Relaxed surfaces of HfMo3C3 (Pm-3m)

Miller indices refer to the conventional cell with roughly a = 4.4 Å. A slab's termination, or an adsorbate's site, needn't be the most stable one. Unless it was free, the lattice is the bulk crystal's, which may come from another functional.

A (100) slab (12 C, 4 Hf and 12 Mo atoms), relaxed in r2SCAN with the first 14 atoms held:
28
Lattice="4.3668 0 0 0 4.3668 0 0 0 30.284" pbc="T T F"
Hf 0 0 11.867
C 2.183 0 11.867
C 0 2.183 11.867
Mo 2.183 2.183 11.867
C 0 0 14.05
Mo 2.183 0 14.05
Mo 0 2.183 14.05
Hf 0 0 16.234
C 2.183 0 16.234
C 0 2.183 16.234
Mo 2.183 2.183 16.234
C 0 0 18.417
Mo 2.183 0 18.417
Mo 0 2.183 18.417
Hf 0 0 7.484
C 2.183 0 7.502
C 0 2.183 7.502
Mo 2.183 2.183 7.741
C 0 0 9.64
Mo 2.183 0 9.684
Mo 0 2.183 9.684
Hf 0 0 20.565
C 2.183 0 20.633
C 0 2.183 20.633
Mo 2.183 2.183 20.75
Mo 2.183 0 22.628
Mo 0 2.183 22.628
C 0 0 22.962
